Relaxed structures: Pm-3n W(111) on P6/mmm YSi2(11-20)

2 cells of W(111) on 3 of YSi2(11-20), with [10-1] along [1-100]; the film is strained by −1.1% and −3.3% in the plane and +2.2% along its normal. The learned potential PET-MAD placed the film on the substrate, for up to three pairs of terminations. DFT then relaxed up to 6 Å on each side of the interface, with the rest of the substrate held and the rest of the film rigid, and the same atoms of each slab alone.

The interface (Si36W64Y18), relaxed in r2SCAN+rVV10:
118
Lattice="0 7.0437 0 -11.926 0 0 0 0 36" pbc="T T F"
Si -9.939 1.231 6.561
Si -5.964 1.231 6.561
Si -1.988 1.231 6.561
Si -9.941 5.827 6.564
Si -5.966 5.827 6.564
Si -1.99 5.827 6.564
Y -7.955 3.533 6.83
Y -3.98 3.533 6.83
Y -0.005 3.533 6.83
Y -7.954 0.005 8.619
Y -3.978 0.005 8.619
Y -0.003 0.005 8.619
Si -9.941 2.324 8.645
Si -5.965 2.324 8.645
Si -1.99 2.324 8.645
Si -9.943 4.73 8.648
Si -5.967 4.73 8.648
Si -1.992 4.73 8.648
Si -9.94 1.167 10.663
Si -5.964 1.167 10.663
Si -1.989 1.167 10.663
Y -7.952 3.525 10.675
Y -3.977 3.525 10.675
Y -0.002 3.525 10.675
Si -9.935 5.884 10.666
Si -5.96 5.884 10.666
Si -1.984 5.884 10.666
Y -11.907 0.04 12.637
Y -7.96 0.031 12.64
Y -3.978 0.013 12.617
Si -5.984 2.34 12.704
Si -9.929 2.437 12.687
Si -1.964 2.361 12.659
Si -5.955 4.693 12.677
Si -1.997 4.705 12.664
Si -9.923 4.824 12.792
Y -3.976 3.511 14.619
Y -11.899 3.574 14.614
Si -6.095 5.896 14.646
Si -9.893 1.158 14.684
Si -2.042 1.265 14.678
Y -7.937 3.574 14.654
Si -1.838 5.849 14.662
Si -5.954 1.292 14.798
Si -9.915 5.783 15.108
Y -3.959 6.614 16.202
Y -0.115 0.356 16.509
Si -9.918 2.505 16.671
Y -7.828 0.212 16.761
Si -4.215 1.989 17.544
Si -6.259 4.798 17.545
Si -1.666 5.003 17.493
Si -9.977 5.587 17.643
Si -1.913 2.594 18.167
W -11.481 3.655 18.373
W -8.388 3.507 18.466
W -3.978 4.351 18.509
W -2.423 0.008 18.774
W -5.354 0.091 18.765
W -10.088 0.972 18.758
W -6 2.683 19.266
W -11.92 6.152 19.356
W -7.959 0.91 20.085
W -0.426 1.858 20.107
W -2.003 4.427 20.15
W -9.34 5.324 20.099
W -6.523 5.371 20.107
W -3.433 1.847 20.205
W -9.912 2.729 20.819
W -3.961 6.197 20.853
W -1.436 0.041 21.597
W -10.408 0.053 21.606
W -5.932 0.95 21.588
W -7.441 3.534 21.557
W -4.494 3.608 21.593
W -11.883 4.448 21.595
W -1.953 2.685 22.364
W -7.918 6.229 22.362
W -3.946 0.943 23.107
W -11.394 1.809 23.095
W -8.414 1.81 23.09
W -9.889 4.456 23.083
W -5.442 5.342 23.095
W -2.447 5.337 23.087
W -5.934 2.696 23.834
W -11.884 6.212 23.839
W -9.416 0.052 24.59
W -6.415 0.056 24.596
W -1.941 0.92 24.594
W -3.453 3.574 24.59
W -0.452 3.578 24.596
W -7.904 4.441 24.594
W -9.894 2.698 25.322
W -3.931 6.22 25.322
W -11.856 0.933 26.075
W -7.402 1.836 26.066
W -4.441 1.809 26.079
W -5.893 4.455 26.075
W -10.404 5.331 26.079
W -1.439 5.358 26.066
W -1.94 2.693 26.743
W -7.903 6.215 26.743
W -2.468 0.083 27.586
W -9.816 0.964 27.597
W -11.397 3.52 27.586
W -8.431 3.605 27.586
W -3.853 4.486 27.597
W -5.434 7.042 27.586
W -5.893 2.709 28.331
W -11.856 6.231 28.331
W -7.69 0.849 28.979
W -0.592 1.704 28.97
W -3.366 2.03 28.955
W -1.727 4.371 28.979
W -6.554 5.226 28.97
W -9.329 5.551 28.955
W -9.871 2.704 29.494
W -3.908 6.226 29.494

The strained slab of Pm-3n W(111) alone (W64), relaxed in r2SCAN+rVV10:
64
Lattice="0 7.0437 0 -11.926 0 0 0 0 24" pbc="T T F"
W -5.203 0.204 6.628
W -10.187 1.037 6.622
W -8.46 3.227 6.621
W -11.166 3.726 6.628
W -4.224 4.559 6.622
W -2.498 6.749 6.621
W -5.955 2.661 7.21
W -11.918 6.183 7.21
W -7.985 0.855 7.923
W -3.374 1.763 7.93
W -0.481 1.87 7.919
W -2.022 4.376 7.923
W -9.337 5.285 7.93
W -6.444 5.392 7.919
W -9.91 2.674 8.798
W -3.947 6.196 8.798
W -1.424 0.055 9.442
W -5.96 0.938 9.448
W -4.447 3.512 9.436
W -7.387 3.577 9.442
W -11.924 4.46 9.448
W -10.41 7.034 9.436
W -1.944 2.674 10.207
W -7.907 6.195 10.207
W -11.386 1.787 10.941
W -8.399 1.79 10.942
W -5.423 5.308 10.941
W -2.436 5.312 10.942
W -3.937 0.927 10.953
W -9.9 4.449 10.953
W -5.918 2.676 11.694
W -11.881 6.198 11.694
W -9.408 0.028 12.441
W -6.407 0.031 12.447
W -1.933 0.895 12.445
W -3.444 3.55 12.441
W -0.444 3.553 12.447
W -7.896 4.417 12.445
W -9.886 2.673 13.173
W -3.923 6.195 13.173
W -11.848 0.909 13.926
W -7.394 1.811 13.917
W -4.433 1.785 13.93
W -5.885 4.43 13.926
W -10.396 5.307 13.93
W -1.431 5.333 13.917
W -1.932 2.669 14.594
W -7.895 6.19 14.594
W -2.46 0.058 15.437
W -9.808 0.939 15.448
W -11.389 3.495 15.437
W -8.423 3.58 15.437
W -3.845 4.461 15.448
W -5.426 7.017 15.437
W -5.885 2.684 16.182
W -11.848 6.206 16.182
W -7.681 0.824 16.831
W -0.583 1.679 16.82
W -3.357 2.005 16.806
W -1.718 4.346 16.831
W -6.546 5.201 16.82
W -9.32 5.527 16.806
W -9.863 2.679 17.345
W -3.9 6.201 17.345

The interface (Si36W64Y18), relaxed in r2SCAN+rVV10:
118
Lattice="0 7.0437 0 -11.926 0 0 0 0 35.84" pbc="T T F"
Si -9.939 1.231 6.617
Si -5.964 1.231 6.617
Si -1.988 1.231 6.617
Si -9.941 5.827 6.62
Si -5.966 5.827 6.62
Si -1.99 5.827 6.62
Y -7.955 3.533 6.886
Y -3.98 3.533 6.886
Y -0.005 3.533 6.886
Y -7.954 0.005 8.675
Y -3.978 0.005 8.675
Y -0.003 0.005 8.675
Si -9.941 2.324 8.701
Si -5.965 2.324 8.701
Si -1.99 2.324 8.701
Si -9.943 4.73 8.704
Si -5.967 4.73 8.704
Si -1.992 4.73 8.704
Si -9.94 1.167 10.719
Si -5.964 1.167 10.719
Si -1.989 1.167 10.719
Y -7.952 3.525 10.731
Y -3.977 3.525 10.731
Y -0.002 3.525 10.731
Si -9.935 5.884 10.722
Si -5.96 5.884 10.722
Si -1.984 5.884 10.722
Y -7.947 0.044 12.702
Y -3.958 0.028 12.656
Y -0.025 0.057 12.7
Si -9.963 2.332 12.744
Si -5.973 2.317 12.732
Si -5.976 4.665 12.703
Si -1.972 4.668 12.744
Si -1.979 2.309 12.8
Si -9.958 4.712 12.76
Y -7.941 3.582 14.622
Y -4.002 3.586 14.567
Si -5.89 5.943 14.646
Y -11.921 3.583 14.707
Si -10.006 5.974 14.735
Si -1.998 6.008 14.693
Si -5.827 1.321 14.85
Si -9.976 1.351 14.899
Si -2.013 1.386 15.04
Y -7.793 0.077 16.359
Si -2.133 4.447 16.533
Y -3.941 6.788 16.649
Si -6.099 4.695 16.697
Si -9.535 4.899 16.829
Y -0.193 6.87 16.759
Si -6.027 2.311 17.206
Si -2.302 2.067 17.891
Si -9.607 2.346 17.942
W -4.127 3.853 18.117
W -9.771 6.927 18.514
W -1.496 4.753 18.913
W -10.688 4.411 18.986
W -6.26 5.646 19.03
W -4.548 1.26 19.091
W -0.109 2.064 19.082
W -7.46 1.419 19.165
W -2.072 0.25 19.685
W -8.114 3.916 19.688
W -4.097 5.602 20.366
W -5.548 3.033 20.492
W -2.579 3.017 20.47
W -11.515 6.443 20.47
W -10.018 2.017 20.602
W -8.48 6.564 20.649
W -6.005 0.359 21.289
W -0.098 3.816 21.28
W -2.09 5.597 21.935
W -3.521 1.196 21.961
W -0.596 1.173 21.982
W -8.002 2.134 22.022
W -9.531 4.707 22.001
W -6.545 4.76 21.996
W -4.048 3.859 22.719
W -10.032 0.329 22.781
W -6.007 2.105 23.5
W -10.52 2.968 23.517
W -1.569 2.96 23.481
W -0.087 5.609 23.482
W -7.524 6.501 23.507
W -4.538 6.487 23.479
W -2.059 0.323 24.239
W -8.022 3.845 24.239
W -11.505 1.21 24.998
W -8.505 1.204 25.001
W -4.039 2.073 25
W -5.542 4.731 24.998
W -2.542 4.726 25.001
W -10.002 5.595 25
W -6.023 0.329 25.715
W -0.06 3.851 25.715
W -2.007 2.07 26.459
W -9.489 3.008 26.453
W -6.553 2.956 26.47
W -7.97 5.592 26.459
W -3.526 6.53 26.453
W -0.59 6.478 26.47
W -9.995 0.324 27.124
W -4.032 3.846 27.124
W -7.509 1.119 27.967
W -4.587 1.234 27.965
W -11.904 2.142 27.983
W -1.546 4.641 27.967
W -10.55 4.756 27.965
W -5.941 5.663 27.983
W -2.018 0.346 28.727
W -7.981 3.868 28.727
W -9.711 1.969 29.282
W -2.745 2.805 29.287
W -5.475 3.252 29.282
W -3.748 5.491 29.282
W -8.708 6.327 29.287
W -11.438 6.774 29.282

The strained slab of Pm-3n W(111) alone (W64), relaxed in r2SCAN+rVV10:
64
Lattice="0 7.0437 0 -11.926 0 0 0 0 24" pbc="T T F"
W -10.041 0.299 6.612
W -4.078 3.821 6.612
W -7.402 1.318 7.146
W -1.438 4.839 7.146
W -4.574 0.992 7.178
W -0.326 2.125 7.165
W -10.537 4.514 7.178
W -6.289 5.647 7.165
W -2.107 0.282 7.79
W -8.07 3.804 7.791
W -10.101 2.053 8.53
W -5.538 2.916 8.532
W -2.556 2.992 8.527
W -4.138 5.575 8.53
W -11.501 6.438 8.532
W -8.519 6.514 8.527
W -6.064 0.304 9.382
W -0.101 3.826 9.382
W -3.561 1.189 10.044
W -8.06 2.071 10.046
W -9.524 4.711 10.044
W -2.097 5.593 10.046
W -0.602 1.16 10.057
W -6.565 4.682 10.057
W -10.032 0.304 10.808
W -4.069 3.826 10.808
W -6.04 2.076 11.556
W -10.522 2.93 11.561
W -1.586 2.949 11.551
W -0.077 5.598 11.557
W -7.549 6.471 11.551
W -4.559 6.452 11.561
W -2.075 0.296 12.298
W -8.038 3.818 12.298
W -11.521 1.182 13.056
W -8.521 1.177 13.059
W -4.054 2.046 13.059
W -5.558 4.704 13.056
W -2.558 4.698 13.059
W -10.017 5.567 13.059
W -6.039 0.302 13.774
W -0.076 3.823 13.774
W -2.023 2.042 14.518
W -6.569 2.928 14.529
W -9.505 2.98 14.512
W -7.986 5.564 14.518
W -3.542 6.502 14.512
W -0.606 6.45 14.529
W -10.011 0.296 15.183
W -4.048 3.818 15.183
W -7.524 1.091 16.026
W -4.603 1.206 16.024
W -11.92 2.114 16.042
W -1.561 4.613 16.026
W -10.566 4.728 16.024
W -5.957 5.636 16.042
W -2.034 0.319 16.786
W -7.997 3.84 16.786
W -9.727 1.942 17.341
W -2.761 2.778 17.346
W -5.49 3.224 17.341
W -3.764 5.463 17.341
W -8.724 6.3 17.346
W -11.453 6.746 17.341
